Relaxed point defects in Li2SnSe3 (Cmc21)

Each is one defect in a periodic cell, named by the atoms that it adds and removes. Nearby atoms may have rearranged, and its site needn't be the most stable one. Unless it was free, the lattice is the bulk crystal's, which may come from another functional.

Se in place of one Li atom (Li23Se37Sn12, charge +1), loosely relaxed in r2SCAN+rVV10:
72
Lattice="12.6614 0 0 0 0 -13.453 6.3307 10.861 -6.7265" pbc="T T T"
Se 10.516 9.589 -17.793
Se 14.755 9.596 -17.816
Se 6.428 9.607 -17.433
Sn 12.644 8.548 -17.057
Li 16.739 8.279 -16.949
Li 8.659 8.229 -16.787
Sn 6.332 9.709 -14.768
Se 6.303 4.763 -14.424
Se 10.545 4.94 -14.428
Se 14.797 5.396 -14.392
Se 16.865 8.506 -14.403
Se 12.559 8.614 -14.434
Se 8.424 8.484 -14.259
Li 14.786 9.743 -13.657
Sn 6.489 2.314 -13.641
Li 8.401 6.057 -13.578
Sn 12.54 6.149 -13.642
Li 10.423 9.851 -13.601
Li 10.41 2.564 -13.543
Li 4.384 6.214 -13.451
Se 2.913 2.944 -13.407
Sn 12.653 1.121 -11.62
Se 2.227 2.425 -11.167
Se 8.486 5.877 -11.064
Se 10.521 9.601 -11.067
Se 14.744 9.553 -11.13
Se 6.413 2.348 -11.045
Se 10.632 2.386 -10.988
Se 4.268 5.935 -11.004
Se 12.615 6.055 -11.038
Se 6.275 9.545 -10.732
Sn 6.377 4.859 -10.278
Sn 12.634 8.554 -10.315
Li 4.315 1.078 -10.239
Li 8.575 1.093 -10.239
Li 14.79 4.897 -10.206
Li 8.585 8.252 -10.178
Li 10.565 4.759 -10.142
Li 16.645 8.285 -10.119
Sn 6.225 9.555 -8.071
Se 8.421 1.272 -7.725
Se 4.156 1.352 -7.745
Se 6.332 4.814 -7.664
Se 14.721 4.87 -7.705
Se 12.64 8.491 -7.699
Se 10.514 4.939 -7.647
Se 8.369 8.394 -7.636
Se 16.766 8.379 -7.581
Se 12.681 1.302 -7.299
Sn 6.31 2.321 -6.967
Sn 12.64 5.996 -6.951
Li 14.788 9.741 -6.878
Li 4.178 5.992 -6.831
Li 8.41 6.049 -6.773
Li 10.422 9.547 -6.831
Li 10.356 2.57 -6.747
Li 2.289 2.602 -6.619
Sn 12.634 1.175 -4.641
Se 6.305 2.318 -4.345
Se 4.2 5.871 -4.309
Se 8.44 5.889 -4.276
Se 12.655 6.059 -4.33
Se 10.513 2.364 -4.202
Se 2.071 2.39 -4.09
Li 4.13 1.108 -3.566
Li 8.462 1.06 -3.588
Sn 6.321 4.807 -3.604
Li 10.581 4.761 -3.486
Li 14.727 4.804 -3.421
Se 8.517 1.229 -1.049
Se 4.371 1.114 -0.931
Se 12.599 1.173 -0.733

Se in place of one Li atom (Li23Se37Sn12, charge +3), loosely relaxed in r2SCAN+rVV10:
72
Lattice="12.6614 0 0 0 0 -13.453 6.3307 10.861 -6.7265" pbc="T T T"
Se 14.914 9.587 -17.892
Se 10.567 9.537 -17.665
Se 6.699 9.693 -17.454
Li 17.186 8.223 -17.437
Sn 12.668 8.424 -17.019
Li 8.801 8.124 -16.404
Sn 6.211 9.771 -14.857
Se 16.666 8.595 -14.823
Se 10.526 5.055 -14.481
Se 6.435 4.668 -14.433
Se 14.828 5.036 -14.352
Se 12.734 8.543 -14.432
Se 12.767 1.486 -14.109
Se 8.187 8.543 -13.97
Li 10.458 9.766 -13.762
Sn 12.662 6.024 -13.673
Li 4.287 6.298 -13.651
Sn 6.172 2.279 -13.558
Li 2.42 2.656 -13.57
Li 10.523 2.74 -13.481
Li 8.425 6.053 -13.492
Li 14.873 9.712 -13.398
Sn 12.838 1.298 -11.415
Se 10.546 9.583 -11.21
Se 4.354 5.952 -11.095
Se 12.626 5.985 -11.052
Se 6.382 2.263 -10.995
Se 10.639 2.359 -10.992
Se 2.302 2.486 -11.022
Se 8.569 5.768 -11.011
Se 14.803 9.391 -10.817
Se 6.132 9.649 -10.729
Li 8.489 8.26 -10.484
Sn 6.41 4.822 -10.296
Li 14.833 4.878 -10.346
Sn 12.544 8.459 -10.312
Li 4.194 1.09 -10.163
Li 8.614 1.187 -10.189
Li 10.628 4.671 -10.059
Li 16.686 8.08 -9.825
Sn 6.484 9.963 -8.194
Se 14.714 5.094 -7.81
Se 8.376 8.441 -7.796
Se 8.354 1.169 -7.715
Se 4.094 1.332 -7.691
Se 6.312 4.785 -7.676
Se 12.18 8.442 -7.684
Se 10.438 4.894 -7.578
Se 12.501 1.377 -7.38
Se 17.106 8.678 -7.151
Sn 6.258 2.271 -6.97
Sn 12.569 5.96 -6.947
Se 14.81 9.724 -6.928
Li 2.179 2.702 -6.835
Li 4.164 5.833 -6.777
Li 8.358 6.111 -6.769
Li 10.192 2.541 -6.688
Li 10.171 9.774 -6.663
Sn 12.563 1.277 -4.743
Se 6.341 2.253 -4.339
Se 2.065 2.377 -4.276
Se 4.195 5.749 -4.304
Se 8.389 5.995 -4.274
Se 12.769 5.989 -4.33
Se 10.436 2.41 -4.132
Li 8.474 0.973 -3.662
Li 4.132 1.073 -3.64
Sn 6.359 4.74 -3.625
Li 10.552 4.842 -3.549
Li 14.77 4.686 -3.354
Se 4.229 1.134 -1.062
Se 8.511 1.186 -0.904

Se in place of one Li atom (Li23Se37Sn12, charge -1), relaxed in r2SCAN+rVV10:
72
Lattice="12.6614 0 0 0 0 -13.453 6.3307 10.861 -6.7265" pbc="T T T"
Se 10.553 9.573 -17.831
Se 14.738 9.525 -17.714
Li 16.984 8.272 -17.451
Se 6.627 9.626 -17.445
Sn 12.59 8.413 -17.048
Li 8.754 8.206 -16.719
Sn 6.351 9.586 -14.816
Se 16.812 8.461 -14.722
Se 14.841 5.038 -14.41
Se 12.587 8.44 -14.433
Se 6.05 4.808 -14.348
Se 10.617 4.679 -14.204
Se 8.43 8.385 -14.187
Se 12.653 1.261 -14.029
Li 2.365 2.573 -13.736
Li 8.337 5.873 -13.677
Li 14.803 9.699 -13.716
Sn 6.413 2.213 -13.649
Sn 12.668 5.944 -13.645
Li 10.486 9.755 -13.634
Li 4.145 6.298 -13.413
Li 10.238 2.212 -13.126
Se 8.23 0.239 -13.04
Sn 12.866 1.245 -11.4
Se 14.77 9.477 -11.163
Se 2.332 2.477 -11.143
Se 8.417 5.921 -11.115
Se 10.581 9.519 -11.117
Se 6.271 2.509 -11.02
Se 12.695 5.977 -11.025
Se 4.185 6.143 -10.882
Se 10.77 2.269 -10.552
Se 6.223 9.568 -10.591
Li 8.442 1.164 -10.426
Li 10.527 4.789 -10.261
Sn 6.289 4.964 -10.278
Sn 12.666 8.456 -10.291
Li 4.227 1.097 -10.235
Li 8.582 8.271 -10.22
Li 14.822 4.775 -10.142
Li 16.577 8.424 -9.767
Sn 6.398 9.605 -7.924
Se 8.335 1.237 -7.834
Se 4.157 1.283 -7.721
Se 6.316 4.87 -7.66
Se 10.388 4.985 -7.729
Se 8.564 8.425 -7.659
Se 12.844 8.401 -7.701
Se 14.661 4.76 -7.625
Se 12.759 1.166 -7.298
Se 16.922 8.583 -7.247
Li 10.434 2.506 -7.142
Sn 6.282 2.36 -7.01
Sn 12.558 5.935 -7.004
Li 4.128 6.06 -6.964
Li 10.676 9.664 -6.923
Li 8.382 6.118 -6.659
Li 2.323 2.516 -6.564
Sn 12.619 1.145 -4.654
Se 10.504 2.431 -4.525
Se 6.313 2.331 -4.409
Se 4.177 5.778 -4.43
Se 12.541 5.936 -4.348
Se 8.408 5.851 -4.154
Se 2.067 2.303 -4.033
Li 8.502 1.04 -3.844
Li 4.224 1.029 -3.568
Sn 6.249 4.793 -3.48
Li 14.713 4.789 -3.469
Li 10.47 4.61 -3.272
Se 8.552 2.115 -1.575
Se 4.33 1.154 -1.054

Se in place of one Li atom (Li23Se37Sn12, charge -3), loosely relaxed in r2SCAN+rVV10:
72
Lattice="12.6614 0 0 0 0 -13.453 6.3307 10.861 -6.7265" pbc="T T T"
Se 10.432 9.646 -17.916
Se 14.729 9.726 -17.855
Se 6.201 9.587 -17.433
Sn 12.589 8.615 -17.154
Li 16.586 8.283 -16.94
Li 8.563 8.356 -16.85
Sn 6.227 9.623 -14.801
Se 14.73 5.226 -14.671
Se 12.552 8.62 -14.651
Se 10.605 4.976 -14.581
Se 6.382 4.8 -14.399
Se 16.789 8.378 -14.361
Se 4.164 1.424 -14.316
Se 8.389 8.517 -14.279
Se 13.126 1.15 -14.03
Li 10.678 2.593 -13.931
Li 14.652 9.68 -13.762
Li 10.535 9.852 -13.794
Sn 6.388 2.265 -13.725
Li 8.555 6.001 -13.669
Li 4.224 5.956 -13.584
Sn 12.566 6.09 -13.298
Se 14.351 3.791 -12.741
Sn 12.68 1.239 -11.463
Se 10.477 2.383 -11.323
Se 14.739 9.451 -11.191
Se 10.614 9.656 -11.194
Se 6.42 2.358 -11.08
Se 8.567 5.815 -11.104
Se 4.302 5.94 -11.038
Se 6.32 9.441 -10.753
Li 4.144 1.193 -10.519
Sn 6.41 4.853 -10.346
Li 8.679 8.251 -10.348
Li 8.586 1.159 -10.168
Li 14.846 4.699 -10.163
Sn 12.625 8.582 -10.182
Se 1.849 2.116 -10.061
Se 12.563 6.047 -10.093
Li 16.66 8.266 -10.075
Li 10.446 4.527 -9.925
Sn 6.409 9.579 -8.064
Se 4.243 1.387 -7.903
Se 8.549 8.297 -7.807
Se 6.407 4.826 -7.708
Se 8.487 1.3 -7.607
Se 12.663 8.749 -7.598
Se 14.919 4.906 -7.523
Se 16.903 8.441 -7.548
Se 10.543 4.669 -7.396
Sn 12.681 6.064 -7.359
Se 12.435 1.202 -7.244
Sn 6.316 2.334 -6.973
Li 2.142 2.476 -6.951
Li 10.395 9.827 -6.957
Li 14.899 9.841 -6.894
Li 8.518 6.014 -6.818
Li 4.313 6.072 -6.777
Li 10.255 2.488 -6.294
Sn 12.674 1.055 -4.647
Se 12.676 6.195 -4.589
Se 2.176 2.228 -4.36
Se 6.306 2.359 -4.346
Se 4.172 5.852 -4.276
Se 8.387 5.968 -4.304
Se 10.674 2.24 -3.785
Li 8.456 0.983 -3.67
Li 14.593 4.65 -3.709
Li 10.669 4.885 -3.61
Sn 6.315 4.851 -3.549
Li 4.187 1.054 -3.357
Se 8.484 1.297 -1.157

Se in place of one Li atom (Li23Se37Sn12, charge +2, atomic moments summing to 0.6 μB), relaxed in r2SCAN+rVV10:
72
Lattice="12.6614 0 0 0 0 -13.453 6.3307 10.861 -6.7265" pbc="T T T"
Se 14.975 9.731 -17.77
Se 10.567 9.486 -17.674
Se 6.667 9.644 -17.403
Li 17.112 8.196 -17.263
Sn 12.729 8.46 -17.052
Li 8.846 8.118 -16.337
Sn 6.252 9.714 -14.793
Se 16.731 8.522 -14.714
Se 10.507 5.123 -14.589
Se 12.774 8.556 -14.457
Se 6.267 4.805 -14.437
Se 14.765 4.981 -14.304
Se 12.662 1.29 -14.066
Se 8.265 8.582 -13.88
Li 10.528 9.812 -13.822
Sn 12.618 6.049 -13.688
Sn 6.173 2.363 -13.631
Li 2.31 2.566 -13.578
Li 10.435 2.805 -13.564
Li 8.376 6.053 -13.553
Li 4.196 6.259 -13.577
Li 14.912 9.711 -13.407
Sn 12.768 1.24 -11.394
Se 10.613 9.609 -11.278
Se 10.628 2.442 -11.053
Se 8.549 5.742 -11.069
Se 12.581 6.022 -11.079
Se 6.276 2.335 -11.046
Se 2.239 2.419 -11.029
Se 4.325 6.025 -11.042
Se 14.829 9.451 -10.875
Se 6.104 9.581 -10.678
Li 8.52 8.282 -10.61
Li 14.787 4.849 -10.437
Sn 6.379 4.854 -10.309
Sn 12.591 8.494 -10.329
Li 4.167 1.058 -10.224
Li 8.539 1.383 -10.216
Li 10.599 4.715 -9.993
Li 16.601 8.119 -9.76
Sn 6.516 9.761 -8.124
Se 14.654 4.907 -7.892
Se 8.57 8.429 -7.928
Se 8.366 1.162 -7.723
Se 4.139 1.374 -7.743
Se 6.375 4.806 -7.689
Se 12.377 8.443 -7.725
Se 10.441 4.878 -7.503
Se 12.483 1.301 -7.311
Se 17.182 8.364 -7.16
Sn 6.292 2.302 -6.971
Sn 12.603 5.974 -7.014
Li 2.14 2.594 -6.821
Li 4.103 5.649 -6.826
Li 8.4 6.192 -6.765
Li 10.35 9.736 -6.721
Se 15.191 9.848 -6.715
Li 10.207 2.5 -6.64
Sn 12.56 1.207 -4.67
Se 12.832 6.028 -4.383
Se 2.062 2.335 -4.266
Se 6.332 2.315 -4.347
Se 4.116 5.756 -4.341
Se 8.314 6.063 -4.255
Se 10.466 2.39 -4.076
Li 10.549 4.883 -3.677
Li 8.449 1.01 -3.573
Li 4.143 1.064 -3.594
Sn 6.284 4.798 -3.615
Li 14.749 4.643 -3.31
Se 4.21 1.163 -1.038
Se 8.423 1.44 -0.98

Se in place of one Li atom (Li23Se37Sn12, charge -2, atomic moments summing to 0.7 μB), loosely relaxed in r2SCAN+rVV10:
72
Lattice="12.6614 0 0 0 0 -13.453 6.3307 10.861 -6.7265" pbc="T T T"
Se 10.443 9.549 -17.87
Se 14.709 9.692 -17.811
Se 6.23 9.526 -17.433
Sn 12.595 8.642 -16.998
Li 16.596 8.273 -16.926
Li 8.569 8.301 -16.781
Se 14.989 5.153 -14.794
Sn 6.214 9.624 -14.799
Se 10.589 4.915 -14.487
Se 12.542 8.61 -14.475
Se 6.44 4.8 -14.41
Se 16.772 8.388 -14.358
Se 4.154 1.406 -14.188
Se 8.379 8.542 -14.23
Se 13.031 1.126 -14.079
Li 10.602 2.48 -13.895
Sn 6.402 2.281 -13.694
Li 14.687 9.71 -13.662
Li 10.484 9.9 -13.68
Li 8.559 6.048 -13.599
Sn 12.724 5.883 -13.469
Li 4.345 6.016 -13.543
Se 14.397 3.806 -12.837
Sn 12.671 1.162 -11.467
Se 10.492 2.347 -11.269
Se 6.471 2.366 -11.059
Se 8.571 5.851 -11.061
Se 14.736 9.496 -11.109
Se 10.59 9.756 -11.099
Se 4.314 5.938 -11.015
Se 12.529 6.083 -10.658
Se 6.281 9.482 -10.717
Li 4.174 1.172 -10.646
Li 14.764 4.751 -10.298
Sn 6.425 4.862 -10.317
Li 8.651 8.299 -10.347
Sn 12.595 8.556 -10.234
Li 8.603 1.139 -10.111
Se 1.882 2.12 -10.149
Li 10.552 4.59 -10.048
Li 16.633 8.255 -10.042
Se 4.263 1.369 -7.957
Sn 6.366 9.552 -8.043
Se 8.518 8.322 -7.788
Se 6.4 4.836 -7.685
Se 14.806 5.017 -7.665
Se 8.494 1.326 -7.567
Se 12.614 8.618 -7.61
Se 10.588 4.837 -7.528
Se 16.865 8.437 -7.517
Se 12.373 1.216 -7.299
Li 2.082 2.491 -7.18
Sn 6.303 2.34 -6.962
Sn 12.674 6.093 -6.974
Li 10.393 9.786 -6.92
Li 14.828 9.775 -6.861
Li 4.282 6.051 -6.827
Li 8.493 6.053 -6.807
Li 10.256 2.634 -6.375
Sn 12.665 1.085 -4.693
Se 2.21 2.209 -4.547
Se 12.707 6.136 -4.361
Se 6.261 2.353 -4.326
Se 4.202 5.882 -4.325
Se 8.424 5.943 -4.302
Se 10.656 2.314 -3.882
Li 14.727 4.56 -3.76
Li 8.444 1.04 -3.672
Sn 6.327 4.841 -3.564
Li 10.624 4.861 -3.51
Li 4.105 1.139 -3.241
Se 8.449 1.206 -1.133

Li in place of one Se atom (Li25Se35Sn12, charge +1), relaxed in r2SCAN+rVV10:
72
Lattice="12.6614 0 0 0 0 -13.453 6.3307 10.861 -6.7265" pbc="T T T"
Se 14.814 9.436 -17.772
Se 10.59 9.578 -17.824
Se 6.343 9.68 -17.38
Li 8.545 8.254 -17.027
Sn 12.655 8.464 -17.022
Li 16.789 8.38 -16.621
Sn 6.469 9.659 -14.804
Se 6.417 4.803 -14.39
Se 8.575 8.403 -14.425
Se 12.634 8.457 -14.393
Se 14.673 4.854 -14.349
Se 10.486 4.818 -14.237
Se 4.027 1.486 -14.109
Se 12.424 1.18 -14.033
Se 16.998 8.591 -14.033
Li 4.256 6.101 -13.859
Li 14.779 9.788 -13.673
Sn 6.347 2.333 -13.645
Sn 12.563 5.995 -13.6
Li 10.468 9.729 -13.472
Li 8.441 6.122 -13.436
Li 10.282 2.439 -13.202
Li 3.076 3.381 -12.501
Sn 13.116 1.429 -11.301
Se 4.138 5.477 -11.28
Se 14.703 9.581 -11.15
Se 6.536 2.299 -11.032
Se 12.609 6.047 -10.984
Se 8.328 6.014 -10.92
Se 10.493 9.624 -10.924
Se 10.772 2.302 -10.736
Li 16.838 8.211 -10.748
Se 6.48 9.573 -10.706
Li 8.705 0.988 -10.286
Sn 12.631 8.562 -10.27
Li 10.467 4.716 -10.244
Sn 6.317 4.758 -10.234
Li 4.614 0.921 -10.06
Li 14.835 5.535 -9.822
Li 8.693 8.264 -9.817
Sn 6.182 9.623 -8.063
Se 16.737 8.296 -8.01
Se 8.356 1.3 -7.754
Se 4.159 1.242 -7.656
Se 10.461 5.002 -7.714
Se 6.158 4.807 -7.634
Se 12.628 8.514 -7.648
Se 14.711 4.942 -7.479
Se 12.786 1.269 -7.304
Se 8.29 8.519 -7.332
Li 10.429 2.555 -6.996
Sn 6.273 2.315 -6.897
Sn 12.541 6.018 -6.875
Li 14.869 9.61 -6.874
Li 10.439 9.806 -6.906
Li 8.321 6.049 -6.837
Li 2.309 2.576 -6.655
Li 4.124 6.216 -6.623
Sn 12.622 1.151 -4.695
Se 10.489 2.36 -4.383
Se 6.277 2.328 -4.273
Se 8.53 5.801 -4.328
Se 12.563 5.974 -4.251
Se 2.086 2.386 -4.102
Se 4.3 6.015 -4.123
Sn 6.406 4.828 -3.556
Li 8.499 1.074 -3.517
Li 14.788 4.878 -3.536
Li 4.148 1.12 -3.289
Li 10.523 4.628 -3.296
Li 1.643 2.446 -1.641
Se 8.383 1.181 -0.973

Li in place of one Se atom (Li25Se35Sn12, charge +3), relaxed in r2SCAN+rVV10:
72
Lattice="12.6614 0 0 0 0 -13.453 6.3307 10.861 -6.7265" pbc="T T T"
Se 10.585 9.672 -17.814
Se 14.75 9.652 -17.764
Se 6.303 9.369 -17.749
Li 8.677 8.062 -17.62
Li 16.615 8.017 -17.505
Sn 12.652 8.569 -17.041
Sn 6.333 8.954 -15.18
Se 8.604 8.249 -14.745
Se 16.743 8.222 -14.693
Se 6.347 4.804 -14.499
Se 12.631 8.54 -14.419
Se 10.565 4.916 -14.265
Se 14.768 4.942 -14.289
Se 12.642 1.157 -14.087
Sn 6.332 2.331 -13.668
Li 14.831 9.776 -13.68
Sn 12.664 6.069 -13.618
Li 10.453 9.788 -13.628
Li 4.266 5.995 -13.483
Li 8.426 6.034 -13.494
Li 2.319 2.626 -13.275
Li 10.323 2.595 -13.273
Sn 12.655 1.041 -11.452
Se 6.342 2.388 -11.052
Se 10.538 9.531 -11.098
Se 14.796 9.538 -11.143
Se 4.283 6.048 -11.005
Se 12.673 6.032 -11.015
Se 8.364 6.08 -11.007
Se 1.981 2.278 -10.645
Se 10.671 2.291 -10.649
Se 6.36 9.597 -10.546
Li 10.447 4.907 -10.404
Li 14.876 4.888 -10.363
Sn 6.332 4.851 -10.288
Sn 12.678 8.532 -10.345
Li 4.223 1.129 -10.146
Li 8.448 1.125 -10.137
Li 16.659 8.341 -10
Li 8.708 8.324 -9.919
Li 12.645 3.328 -8.981
Sn 6.318 9.46 -7.898
Se 10.695 4.831 -7.811
Se 14.6 4.797 -7.79
Se 6.329 4.731 -7.697
Se 12.676 8.556 -7.716
Se 4.101 1.378 -7.615
Se 8.568 1.381 -7.613
Se 8.507 8.443 -7.364
Se 16.783 8.436 -7.438
Li 4.174 5.956 -7.144
Li 8.469 5.959 -7.12
Sn 6.334 2.208 -6.952
Sn 12.654 6.103 -6.918
Li 10.583 9.842 -6.864
Li 14.753 9.834 -6.809
Li 3.023 3.228 -6.153
Li 9.653 3.241 -6.171
Se 4.183 5.497 -4.585
Se 8.494 5.5 -4.573
Se 6.339 2.126 -4.315
Se 12.656 6.062 -4.312
Se 2.147 2.39 -3.966
Se 10.523 2.382 -3.987
Sn 12.668 1.277 -3.757
Sn 6.336 4.61 -3.658
Li 4.193 0.982 -3.403
Li 8.484 0.973 -3.413
Li 10.579 4.821 -3.286
Li 14.745 4.835 -3.308
Se 4.177 1.339 -0.911
Se 8.472 1.308 -0.918

Li in place of one Se atom (Li25Se35Sn12, charge -1), loosely relaxed in r2SCAN+rVV10:
72
Lattice="12.6614 0 0 0 0 -13.453 6.3307 10.861 -6.7265" pbc="T T T"
Se 6.34 9.272 -17.79
Se 10.546 9.526 -17.797
Se 14.775 9.531 -17.802
Sn 12.663 8.483 -17.051
Li 8.558 8.274 -16.764
Li 16.77 8.275 -16.782
Sn 6.333 10.303 -14.964
Se 6.325 4.845 -14.43
Se 12.658 8.514 -14.433
Se 10.514 4.97 -14.298
Se 14.811 4.981 -14.294
Se 8.308 8.726 -14.305
Se 17.009 8.731 -14.321
Se 12.642 1.225 -14.151
Sn 12.659 6.028 -13.653
Li 14.87 9.749 -13.668
Li 10.447 9.759 -13.678
Sn 6.333 2.36 -13.64
Li 4.281 6.346 -13.623
Li 8.379 6.336 -13.627
Li 2.246 2.573 -13.432
Li 10.402 2.583 -13.39
Sn 12.668 0.83 -11.616
Se 4.221 5.862 -11.098
Se 8.443 5.869 -11.098
Se 10.568 9.561 -11.117
Se 14.752 9.557 -11.108
Se 6.344 2.336 -11.011
Se 12.661 6.003 -11.019
Se 1.968 2.209 -10.803
Se 10.717 2.21 -10.777
Se 6.323 9.487 -10.728
Li 10.505 4.732 -10.295
Li 14.818 4.726 -10.304
Sn 6.334 4.845 -10.308
Li 8.554 8.283 -10.26
Li 16.762 8.272 -10.256
Sn 12.658 8.51 -10.335
Li 4.158 1.054 -10.208
Li 8.527 1.051 -10.194
Li 12.684 2.746 -8.914
Sn 6.324 9.587 -8.185
Se 4.163 1.373 -7.659
Se 14.631 4.645 -7.715
Se 10.657 4.676 -7.706
Se 6.331 4.85 -7.679
Se 8.499 8.449 -7.682
Se 12.66 8.412 -7.693
Se 16.817 8.432 -7.675
Se 8.497 1.363 -7.647
Sn 6.331 2.338 -6.955
Sn 12.653 5.948 -6.895
Li 4.149 6.049 -6.901
Li 8.499 6.073 -6.888
Li 10.498 9.741 -6.873
Li 14.826 9.746 -6.881
Li 2.826 2.881 -6.085
Li 9.835 2.887 -6.088
Sn 12.665 1.081 -5.18
Se 6.337 2.316 -4.328
Se 4.18 5.834 -4.335
Se 8.477 5.842 -4.325
Se 12.668 5.964 -4.294
Se 1.983 2.204 -3.898
Se 10.689 2.205 -3.903
Sn 6.328 4.813 -3.595
Li 4.135 1.066 -3.479
Li 8.539 1.065 -3.483
Li 10.546 4.615 -3.353
Li 14.783 4.612 -3.347
Se 4.226 1.293 -0.929
Se 8.443 1.304 -0.934

Li in place of one Se atom (Li25Se35Sn12, charge -3), loosely relaxed in r2SCAN+rVV10:
72
Lattice="12.6614 0 0 0 0 -13.453 6.3307 10.861 -6.7265" pbc="T T T"
Se 10.599 9.498 -17.872
Se 14.724 9.492 -17.884
Se 6.341 9.257 -17.837
Li 8.586 8.263 -16.892
Li 16.749 8.275 -16.895
Sn 12.664 8.487 -16.899
Se 12.662 5.943 -16.83
Sn 6.343 10.235 -14.978
Se 6.334 4.85 -14.467
Se 8.341 8.642 -14.425
Se 16.995 8.653 -14.426
Se 12.67 8.675 -14.313
Se 12.649 1.209 -14.129
Se 10.41 4.846 -14.079
Se 14.912 4.869 -14.064
Sn 12.657 6.017 -14.071
Sn 6.334 2.367 -13.658
Li 10.399 9.759 -13.653
Li 4.292 6.326 -13.587
Li 8.38 6.315 -13.584
Li 14.934 9.752 -13.64
Li 2.255 2.502 -13.319
Li 10.398 2.499 -13.287
Sn 12.668 0.839 -11.572
Se 12.652 6.102 -11.261
Se 4.238 5.896 -11.061
Se 8.421 5.915 -11.052
Se 10.542 9.639 -11.148
Se 14.781 9.627 -11.137
Se 6.344 2.358 -11.029
Se 1.955 2.188 -10.721
Se 10.719 2.175 -10.705
Se 6.329 9.511 -10.675
Li 10.584 4.819 -10.373
Li 14.72 4.823 -10.37
Sn 12.657 8.522 -10.435
Sn 6.332 4.864 -10.273
Li 4.157 1.008 -10.245
Li 8.517 0.994 -10.237
Li 8.592 8.335 -10.215
Li 16.735 8.316 -10.219
Li 12.654 3.022 -8.844
Sn 6.328 9.561 -8.126
Se 12.658 8.424 -7.901
Se 10.694 4.637 -7.828
Se 14.592 4.657 -7.824
Se 8.49 1.343 -7.687
Se 4.164 1.35 -7.691
Se 6.324 4.81 -7.654
Se 8.517 8.438 -7.634
Se 16.808 8.424 -7.635
Sn 6.327 2.28 -6.957
Li 4.035 5.96 -7.02
Li 8.609 5.967 -7.03
Li 10.643 9.701 -6.978
Li 14.682 9.695 -6.991
Sn 12.634 5.979 -6.624
Li 2.791 2.976 -6.213
Li 9.844 2.98 -6.194
Sn 12.67 1.085 -5.19
Se 4.178 5.806 -4.389
Se 8.49 5.801 -4.399
Se 6.34 2.301 -4.326
Se 1.998 2.275 -3.99
Se 10.678 2.264 -3.991
Sn 6.334 4.813 -3.646
Li 4.109 1.096 -3.491
Li 8.568 1.087 -3.491
Li 10.42 4.602 -3.14
Li 14.91 4.609 -3.127
Se 4.219 1.298 -0.926
Se 8.448 1.298 -0.93

Li in place of one Se atom (Li25Se35Sn12, charge +2, atomic moments summing to 0.6 μB), relaxed in r2SCAN+rVV10:
72
Lattice="12.6614 0 0 0 0 -13.453 6.3307 10.861 -6.7265" pbc="T T T"
Se 10.58 9.628 -17.816
Se 14.76 9.614 -17.785
Se 6.304 9.397 -17.662
Li 8.631 8.1 -17.306
Li 16.671 8.069 -17.214
Sn 12.66 8.551 -17.035
Sn 6.326 9.571 -14.923
Se 8.486 8.315 -14.686
Se 16.839 8.303 -14.631
Se 6.342 4.802 -14.482
Se 12.648 8.521 -14.418
Se 10.544 4.912 -14.26
Se 14.765 4.901 -14.281
Se 12.641 1.146 -14.141
Sn 6.332 2.329 -13.682
Li 10.386 9.676 -13.692
Li 14.914 9.681 -13.717
Sn 12.661 6.043 -13.645
Li 4.263 6.071 -13.545
Li 8.402 6.118 -13.528
Li 2.305 2.578 -13.308
Li 10.341 2.577 -13.32
Sn 12.652 0.997 -11.455
Se 6.34 2.364 -11.061
Se 10.545 9.53 -11.125
Se 14.79 9.545 -11.15
Se 4.282 6.014 -11.046
Se 8.368 6.047 -11.025
Se 12.678 6.033 -11.032
Se 1.983 2.287 -10.702
Se 10.667 2.307 -10.715
Se 6.357 9.606 -10.567
Li 10.458 4.896 -10.425
Li 14.874 4.874 -10.389
Sn 12.677 8.534 -10.353
Sn 6.33 4.832 -10.303
Li 4.198 1.095 -10.156
Li 8.475 1.095 -10.156
Li 16.682 8.327 -10.071
Li 8.684 8.326 -9.983
Li 12.647 3.315 -8.997
Sn 6.314 9.433 -7.898
Se 10.691 4.838 -7.818
Se 14.614 4.812 -7.8
Se 6.323 4.707 -7.706
Se 12.669 8.542 -7.716
Se 4.111 1.318 -7.618
Se 8.558 1.328 -7.623
Se 16.766 8.409 -7.532
Se 8.515 8.42 -7.444
Li 4.191 5.957 -7.079
Li 8.453 5.954 -7.079
Sn 6.334 2.18 -6.955
Sn 12.656 6.091 -6.906
Li 10.569 9.808 -6.858
Li 14.762 9.798 -6.822
Li 2.977 3.166 -6.21
Li 9.694 3.18 -6.222
Se 4.192 5.576 -4.538
Se 8.491 5.566 -4.54
Se 6.34 2.159 -4.319
Se 12.663 6.037 -4.306
Se 2.147 2.381 -4.012
Se 10.529 2.382 -4.027
Sn 12.668 1.278 -3.697
Sn 6.34 4.654 -3.645
Li 4.199 0.983 -3.427
Li 8.485 0.985 -3.428
Li 10.56 4.81 -3.282
Li 14.77 4.816 -3.303
Se 4.188 1.301 -0.921
Se 8.465 1.28 -0.923
